Relaxed structures: amorphous Si53Al19Ba18Ca10 oxynitride with 18% N

A learned potential made each cell by melting and quenching, and DFT then relaxed it at 0 K.

A cell of the glass, with its volume free (Al7Ba7Ca4N11O49Si22), relaxed in r2SCAN+rVV10:
100
Lattice="11.2996 0 0 0 11.2996 0 0 0 11.2996" pbc="T T T"
Si 4.973 11.237 0.047
O 3.441 10.855 0.112
O 10.824 5.761 0.185
Si 7.248 4.497 0.299
Si 6.473 8.916 0.474
Si 8.843 8.792 0.661
Ba 8.31 1.152 0.859
O 4.189 5.549 0.871
O 10.546 2.187 1.035
O 7.832 5.701 1.113
O 2.184 7.999 1.051
N 5.222 8.292 1.27
O 6.235 3.663 1.386
Al 3.835 7.27 1.396
O 5.658 0.181 1.531
O 7.661 9.635 1.509
O 9.837 8.152 1.701
O 1.551 1.897 1.986
Ca 9.729 5.881 2.016
Al 4.445 4.158 2.151
N 4.205 2.289 2.364
Si 11.246 2.064 2.478
O 0.769 6.186 2.517
Ba 2.261 10.715 2.548
Si 1.688 7.532 2.56
Si 5.299 1.116 2.843
N 2.65 4.232 2.83
Si 2.689 2.539 3.048
Al 6.877 3.439 3.07
O 8.548 3.834 3.075
O 3.228 7.161 3.087
N 11.222 3.697 3.263
N 10.776 0.781 3.441
Si 1.23 4.89 3.461
O 1.099 8.642 3.545
N 6.701 1.683 3.595
O 5.56 4.613 3.564
O 4.526 0.04 3.839
Ba 5.825 8.471 3.881
Si 9.747 3.83 4.162
Ba 9.972 9.15 4.169
O 2.312 1.941 4.464
N 9.707 5.409 4.862
O 8.001 7.538 4.88
Si 10.146 1.03 4.984
N 1.339 5.507 5.034
O 8.807 0.066 5.102
Al 7.265 0.862 5.184
O 9.556 2.579 5.184
Si 5.476 5.072 5.171
O 4.834 6.495 5.377
O 7.088 5.009 5.544
Ca 2.777 7.533 5.536
O 3.787 9.602 5.51
Si 4.561 10.999 5.476
Si 8.29 6.139 5.594
O 6.205 10.734 5.705
Si 11.16 5.694 5.806
Ca 2.488 3.492 6.003
O 4.773 3.825 5.95
O 11.038 0.646 6.265
N 4.168 1.013 6.533
O 7.031 1.939 6.542
O 10.883 7.17 6.492
O 11.027 4.319 6.744
Al 5.386 2.398 6.813
O 8.486 6.315 7.233
O 2.542 7.216 7.707
Al 9.656 7.511 7.748
Si 3.442 0.374 7.947
Al 0.302 0.637 7.892
O 1.901 11.224 7.853
Ca 6.462 9.985 8.11
Si 0.426 3.964 8.169
N 2.038 4.4 8.22
O 8.838 9.133 8.157
Ba 8.189 3.773 8.264
O 0.154 2.369 8.494
O 5.511 2.956 8.489
O 4.351 10.445 8.491
Si 2.496 5.956 8.681
O 10.911 10.648 8.92
O 3.324 1.614 9.046
O 10.784 4.955 9.126
N 10.548 7.766 9.372
Si 9.977 9.41 9.364
O 3.954 6.015 9.5
Si 4.596 2.374 9.673
Ba 2.271 9.138 9.662
O 1.511 6.387 9.964
Si 11.162 6.325 10.061
O 6.209 5.089 10.423
O 5.442 1.3 10.544
O 4.02 3.577 10.624
Si 4.628 5.107 10.62
O 6.054 10.123 10.683
O 8.115 3.388 10.817
O 9.513 9.865 10.885
O 7.682 8.068 11.008
Ba 1.125 3.599 11.242

A cell of the glass, with its volume free (Al8Ba7Ca4N10O48Si20), relaxed in r2SCAN+rVV10:
97
Lattice="11.1018 0 0 0 11.1018 0 0 0 11.1018" pbc="T T T"
O 4.786 0.744 0.023
O 9.69 1.221 0.221
O 3.004 2.828 0.338
Ba 10.668 4.411 0.421
O 2.246 0.158 0.593
Si 6.141 1.318 0.737
Si 6.403 5.633 0.687
O 7.329 0.142 1.066
O 7.407 4.338 1.055
Si 8.831 0.729 1.524
Ba 8.525 8.175 1.665
O 5.966 6.643 1.811
O 10.285 6.394 1.983
N 5.814 2.278 2.059
Ba 3.511 5.077 2.138
O 5.028 10.013 2.213
Si 7.182 3.201 2.327
O 9.566 10.632 2.279
O 8.578 2.166 2.365
Ba 2.241 9.278 2.44
O 1.669 6.767 3.006
Si 0.221 6.135 3.21
O 0.35 4.497 3.494
Si 5.529 9.447 3.596
N 7.356 4.089 3.703
O 7.077 8.804 3.725
Ca 3.953 1.419 3.885
O 3.008 3.431 4.009
O 4.406 8.294 3.981
O 5.174 5.895 4.449
O 2.555 10.764 4.53
O 10.523 6.613 4.574
Ca 9.502 3.589 4.697
Si 6.513 5.017 4.714
O 5.456 10.627 4.739
Al 1.537 3.872 4.761
Ba 9.739 10.903 4.781
O 0.463 2.5 5.233
Si 4.748 7.302 5.224
Al 7.548 7.974 5.226
O 0.515 8.943 5.161
O 7.739 6.13 5.346
Si 10.645 7.764 5.697
O 5.624 1.748 5.769
O 9.132 8.441 5.75
Al 1.758 10.032 5.875
O 8.975 1.86 6.057
N 5.996 8 6.11
Si 5.813 0.087 6.222
O 1.441 4.929 6.204
O 3.459 7.07 6.156
N 6.391 4.367 6.302
O 0.633 0.134 6.603
Si 0.925 1.741 6.607
O 2.523 1.924 6.739
N 7.389 10.828 6.746
Si 5.867 2.903 6.894
O 9.147 4.545 6.949
Si 7.723 5.309 6.864
N 11.087 7.087 7.207
Si 8.18 1.191 7.275
O 2.359 9.157 7.311
O 4.693 0.043 7.392
Si 1.076 5.757 7.529
Si 3.154 7.777 7.611
O 7.111 2.36 7.817
Al 3.706 1.414 7.886
O 0.1 2.319 7.881
Al 6.096 7.786 7.867
O 4.678 2.966 8.023
Al 10.179 3.708 8.161
N 7.167 6.145 8.199
Al 8.3 9.967 8.264
O 9.938 9.237 8.364
N 2.357 6.511 8.49
O 4.505 8.018 8.483
N 8.891 0.566 8.681
O 0.32 4.839 8.65
Si 10.597 7.81 8.673
N 7.293 8.632 9.047
O 2.897 1.218 9.396
Si 7.919 7.087 9.393
O 9.129 3.387 9.539
O 9.518 6.885 9.494
Ba 0.517 11.017 9.501
Ca 6.8 3.952 9.573
Ca 3.261 4.256 9.74
O 0.626 7.982 9.843
Al 8.65 1.735 10.004
Si 1.963 7.009 10.177
O 7.002 2.021 10.604
O 5.241 5.034 10.809
O 7.47 6.505 10.846
O 1.786 5.593 10.948
Ba 5.044 9.187 10.863
Si 3.182 1.277 11.036
O 2.929 7.972 10.999

A cell of the glass, with its volume free (Al7Ba7Ca4N11O47Si21), relaxed in r2SCAN+rVV10:
97
Lattice="11.169 0 0 0 11.169 0 0 0 11.169" pbc="T T T"
O 4.977 4.536 0.152
Si 8.725 9.517 0.551
Ba 6.319 0.738 0.759
O 2.585 4.684 1.131
Ca 9.191 6.259 1.337
O 9.159 10.933 1.27
Si 4.048 4.085 1.448
O 3.258 8.155 1.353
Si 4.325 9.364 1.353
O 1.539 1.239 1.489
Ba 0.745 9.424 1.741
O 4.074 2.471 1.822
O 8.538 8.466 1.767
O 6.802 6.623 1.945
O 3.711 10.756 1.939
O 5.775 9.216 1.988
O 7.303 4.089 2.094
O 0.229 6.865 2.095
Al 3.063 1.12 2.337
O 9.005 1.966 2.554
Ca 2.685 6.383 2.599
Si 6.339 5.286 2.702
Al 7.021 8.222 2.721
Si 9.237 0.362 2.792
N 4.697 4.9 2.797
Al 7.765 2.925 3.286
N 10.631 0.092 3.603
O 6.326 1.879 3.605
O 7.863 10.979 3.554
Si 11.03 6.86 3.725
N 9.775 5.651 3.875
Ba 0.007 2.837 3.971
O 2.801 1.315 4.052
N 10.536 8.425 4.196
O 6.903 5.401 4.256
Si 6.704 0.506 4.449
Ca 4.416 3.166 4.376
O 7.1 8.166 4.432
N 1.437 6.622 4.487
O 5.46 10.703 4.57
Si 10.93 9.989 4.666
Si 8.476 5.188 4.856
N 1.454 10.002 4.913
N 8.36 3.425 4.997
O 3.802 8.579 4.98
Si 2.218 0.312 5.292
Al 2.057 8.261 5.302
Ca 8.845 8.132 5.704
Si 4.582 9.85 5.673
O 7.201 1.095 5.909
O 3.571 4.927 5.91
O 1.222 1.405 5.989
Al 1.945 5.712 6.019
O 10.057 10.233 6.104
Si 7.312 2.748 6.182
Ba 5.618 6.794 6.152
O 3.519 11.013 6.159
O 5.782 3.344 6.254
O 8.41 5.933 6.307
O 0.95 4.293 6.42
O 5.479 9.291 6.866
N 1.942 7.361 6.995
Al 1.498 2.741 7.108
Al 4.366 4.03 7.241
O 7.995 2.924 7.649
N 3.211 2.683 7.682
Si 10.429 10.049 7.688
O 0.877 9.862 7.9
Ba 9.976 4.975 8.097
Si 1.587 8.412 8.226
N 9.584 8.69 8.232
O 0.291 2.533 8.341
O 9.94 0.303 8.399
Ba 7.165 10.289 8.385
N 4.888 5.085 8.624
O 3.928 0.266 9.004
O 2.978 8.859 9.041
Si 3.621 1.893 9.079
Si 10.511 1.6 9.213
Si 7.832 2.62 9.261
O 0.68 7.701 9.435
O 7.223 1.231 9.644
O 9.391 2.679 9.729
Si 10.181 7.967 9.654
O 4.96 2.529 9.753
Si 5.486 4.109 9.822
O 7.124 3.926 9.917
Si 3.383 10.187 9.874
Ba 3.103 6.308 10.239
O 9.585 6.56 10.159
O 2.479 2.044 10.26
O 0.014 1.063 10.573
O 2.066 10.67 10.722
O 7.48 9.773 10.796
O 10.105 9.036 10.932
O 4.569 9.766 10.899
Si 1.532 1.031 11.068

A cell of the glass, with its volume free (Al8Ba7Ca4N10O48Si20), relaxed in r2SCAN+rVV10:
97
Lattice="11.0721 0 0 0 11.0721 0 0 0 11.0721" pbc="T T T"
O 8.987 0.155 0.081
Ca 7.683 6.565 0.275
O 3.185 8.982 0.259
O 0.702 9.983 0.398
O 6.3 9.732 0.585
Al 9.565 3.91 0.73
Al 1.512 8.34 0.697
Si 7.952 1.208 0.783
O 0.228 3.888 0.772
O 1.844 6.624 1.051
O 4.065 2.237 1.309
O 8.912 2.394 1.299
Ba 0.329 1.19 1.437
Al 1.284 5.086 1.576
Ca 8.709 9.376 1.608
O 9.008 5.247 1.713
Ba 4.336 6.95 1.7
O 7.304 0.545 2.103
Ba 4.127 10.736 2.121
O 2.799 4.392 2.223
O 7.222 7.626 2.382
O 1.785 8.836 2.526
Si 3.622 3.036 2.626
O 0.256 5.463 3.005
Si 9.722 5.329 3.143
O 10.387 9.69 3.215
O 2.567 1.929 3.369
O 5.112 8.879 3.413
Si 6.627 8.478 3.61
Si 7.43 0.369 3.693
Si 0.824 9.383 3.713
N 4.866 3.399 3.774
O 7.654 9.822 3.82
O 0.068 2.074 3.974
O 8.683 1.302 4.062
O 9.133 6.511 4.111
O 1.453 10.881 4.212
N 9.318 4.082 4.297
O 6.047 0.74 4.391
Si 1.488 1.398 4.481
Si 9.683 2.467 4.588
Si 4.367 4.629 4.856
N 4.796 6.258 4.88
Ca 1.173 6.101 4.99
O 0.79 8.442 5.07
Al 5.518 2.219 5.174
O 2.799 4.288 5.224
O 6.878 7.924 5.184
Si 9.023 5.434 5.422
Ba 9.366 8.851 5.777
Si 6.238 6.574 5.895
O 1.694 1.882 5.994
N 7.453 5.413 6.052
O 9.697 2.169 6.197
O 5.068 3.937 6.232
O 3.46 8.879 6.217
O 4.299 1.582 6.272
O 7.108 2.42 6.28
N 10.343 5.916 6.318
Al 3.923 7.248 6.259
Al 3.123 2.889 6.384
O 8.184 11.027 6.654
Si 8.366 1.5 6.949
Al 6.66 4.049 6.926
O 2.495 6.41 6.937
Ba 5.413 10.296 6.938
Ca 1.645 8.648 7.343
N 5.431 6.9 7.363
O 2.814 3.702 7.913
Si 10.39 5.693 7.985
Ba 0.356 2.608 8.186
O 9.317 4.388 8.171
Si 2.351 5.302 8.207
N 8.663 1.802 8.632
O 6.745 3.783 8.626
N 0.767 5.221 8.645
O 9.741 7.095 8.611
Si 4.839 6.886 8.983
O 4.043 8.353 8.962
N 10.322 9.843 9.037
Si 8.293 3.459 9.057
O 2.091 10.066 9.128
O 3.61 5.757 9.176
O 7.218 10.346 9.183
Al 8.84 11.03 9.336
Si 10.256 8.195 9.739
N 4.582 10.933 9.811
Ba 4.531 2.681 9.944
Si 3.537 9.622 9.874
Si 0.646 10.464 9.902
O 0.623 0.999 9.988
O 0.732 7.909 10.1
O 5.754 6.661 10.277
Si 6.158 10.685 10.39
O 8.45 4.129 10.507
O 6.669 1.269 10.84
O 9.243 8.063 10.987

A cell of the glass, with its volume free (Al7Ba8Ca4N11O50Si22), relaxed in r2SCAN+rVV10:
102
Lattice="11.4036 0 0 0 11.4036 0 0 0 11.4036" pbc="T T T"
N 11.155 9.424 0.125
Ba 5.949 5.374 0.166
Si 10.315 7.961 0.177
O 8.659 8.28 0.22
O 3.203 3.937 0.269
O 1.695 6.242 0.422
O 3.638 1.391 0.678
Ca 8.539 1.6 0.685
O 10.825 0.873 1.191
O 6.989 3.181 1.197
N 10.651 6.808 1.361
Si 0.848 6.167 1.834
O 2.138 10.201 1.873
Ba 6.658 8.529 2.116
Si 4.03 1.222 2.225
O 4.905 6.585 2.308
Ca 11.255 10.368 2.295
N 0.801 4.578 2.374
Si 6.473 2.78 2.632
O 8.157 6.17 2.589
O 4.856 2.543 2.657
Si 9.601 7 2.717
N 4.695 11.143 2.748
O 1.514 7.348 2.756
Si 3.001 10.736 3.102
O 2.645 1.062 3.157
O 7.228 1.391 3.164
N 9.484 3.374 3.24
N 9.57 8.559 3.312
Si 10.914 4.321 3.398
O 9.594 11.371 3.729
O 6.661 3.875 3.838
Al 8.336 4.803 3.799
O 10.278 5.878 3.792
Al 9.023 1.668 3.935
Si 4.652 6.36 3.867
Al 6.18 11.355 3.902
N 7.23 9.969 4.031
Ca 2.385 3.335 4.109
Al 2.138 8.115 4.187
O 4.092 4.873 4.301
Si 8.881 9.861 4.251
O 2.664 9.831 4.373
O 3.698 7.433 4.609
O 6.121 6.478 4.661
O 0.258 3.93 4.819
Al 5.308 3.889 5.13
O 4.311 2.492 5.358
O 0.951 8.022 5.458
O 5.716 0.333 5.561
O 8.742 2.023 5.59
N 8.399 5.192 5.649
Ca 10.036 7.409 5.638
O 9.335 9.595 5.793
Si 6.866 5.864 6
Si 4.583 1.212 6.32
Si 0.514 4.31 6.417
Al 8.981 3.51 6.483
O 1.893 3.456 6.612
O 3.305 0.36 6.725
N 5.892 4.636 6.684
Ba 4.504 9.279 6.684
N 0.55 5.883 6.952
O 6.806 7.184 7.032
Si 1.179 7.442 6.975
O 10.669 3.508 7.125
Ba 8.155 0.049 7.203
O 2.642 7.693 7.573
O 5.304 1.806 7.685
Ba 3.398 5.261 7.805
O 0.118 8.429 7.848
O 9.201 7.2 7.944
Ba 1.42 1.348 7.989
O 8.186 3.151 7.998
Al 6.776 4.088 8.229
Si 7.626 7.029 8.43
O 6.235 10.355 8.361
Si 10.231 8.19 8.759
O 7.389 5.562 9.055
Si 5.123 2.039 9.275
N 9.431 9.59 9.289
O 5.746 3.503 9.546
Ba 10.417 4.7 9.463
O 3.512 2.171 9.619
O 7.275 8.087 9.551
O 1.642 4.615 9.69
Si 5.563 10.627 9.794
O 4.028 10.233 9.86
O 11.129 0.358 10.015
O 5.821 0.865 10.13
O 10.594 7.267 10.083
O 3.795 6.13 10.336
Si 8.012 9.339 10.448
Si 10.268 10.474 10.558
O 10.099 2.632 10.842
Si 2.543 5.251 10.845
O 1.342 2.067 10.967
O 6.512 9.89 10.966
Si 2.89 2.444 11.122
Ba 2.517 8.769 11.147
Si 11.227 1.565 11.219
O 8.767 10.877 11.167

A cell of the glass, with its volume free (Al9Ba7Ca4N11O50Si21), relaxed in r2SCAN+rVV10:
102
Lattice="11.3141 0 0 0 11.3141 0 0 0 11.3141" pbc="T T T"
Al 9.896 9.65 0.462
O 9.435 6.092 0.58
O 6.842 6.462 0.626
O 9.147 11.265 0.673
Si 8.319 7.256 0.839
Si 10.429 0.987 0.883
Ba 2.411 8.625 0.905
O 4.61 2.352 0.961
O 9.881 2.568 1.107
O 1.823 5.876 1.191
Al 3.538 0.922 1.288
O 4.247 10.613 1.285
O 5.191 8.247 1.56
O 6.808 10.399 1.903
N 0.174 0.576 2.129
Si 6.303 7.141 2.09
O 9.953 9.435 2.204
Si 5.312 9.801 2.198
N 7.878 7.828 2.417
Ba 7.583 1.81 2.622
Al 4.139 3.022 2.567
Si 1.675 4.974 2.564
O 0.586 3.791 2.781
O 3.17 4.424 2.772
Al 8.235 9.67 2.788
N 3.278 1.468 3.01
O 1.039 8.803 3.042
Al 0.025 10.252 2.987
Al 0.23 2.13 3.249
O 5.692 3.492 3.244
N 5.846 6.261 3.373
O 1.238 6.112 3.641
O 4.962 9.573 3.738
O 9.89 1.853 3.972
Si 5.928 4.82 4.178
Si 0.837 7.622 4.202
N 8.335 10.78 4.225
Ca 8.482 6.526 4.516
Si 2.761 1.461 4.594
O 11.02 10.754 4.645
Si 9.661 0.381 4.659
O 10.614 7.453 4.716
O 1.209 2.016 4.773
Ca 4.355 7.528 4.767
N 7.347 4.555 5.086
O 4.628 4.995 5.239
N 2.07 7.833 5.322
O 3.823 2.471 5.42
O 2.836 0.12 5.479
O 7.307 1.833 5.597
Ba 5.363 10.99 5.807
Ba 0.34 4.919 6.141
Si 4.308 3.76 6.244
O 6.022 8.274 6.154
O 9.685 0.71 6.323
Si 7.197 3.391 6.263
Ca 0.901 0.165 6.517
Ba 9.158 9.258 6.621
O 8.982 6.341 6.764
Si 1.789 8.383 6.834
Si 8.25 1.286 6.891
O 5.703 3.397 7.016
O 3.161 4.249 7.249
O 0.463 9.246 7.18
O 3.099 9.31 7.352
N 8.387 2.901 7.498
O 7.457 0.102 7.595
Si 5.806 7.898 7.69
O 1.689 7.098 7.904
O 4.679 6.776 7.984
O 0.856 3.662 8.213
Si 8.263 6.305 8.18
O 7.242 7.549 8.368
Si 2.374 3.784 8.642
O 5.405 9.272 8.551
O 1.339 0.209 8.833
O 7.521 4.972 8.784
Al 3.139 6.663 8.821
Si 3.802 9.506 8.804
O 9.854 10.221 8.961
O 3.052 2.326 9.121
Si 8.272 3.498 9.12
Ca 11.209 8.219 9.163
O 9.424 6.662 9.278
O 3.811 11.053 9.297
Si 2.603 0.836 9.664
N 2.861 5.07 9.72
O 3.212 8.301 9.748
Al 11.153 11.108 9.703
O 7.348 2.554 10.029
N 9.684 4.041 10.008
Ba 7.275 11.032 10.064
Si 10.042 5.666 10.426
O 0.246 6.233 10.365
N 10.826 1.331 10.551
Ba 5.361 4.137 10.609
Si 10.665 2.955 10.921
Al 1.52 5.169 10.958
O 0.142 9.736 10.957
O 2.448 0.773 11.245
O 0.737 3.678 11.236
O 8.692 8.524 11.203
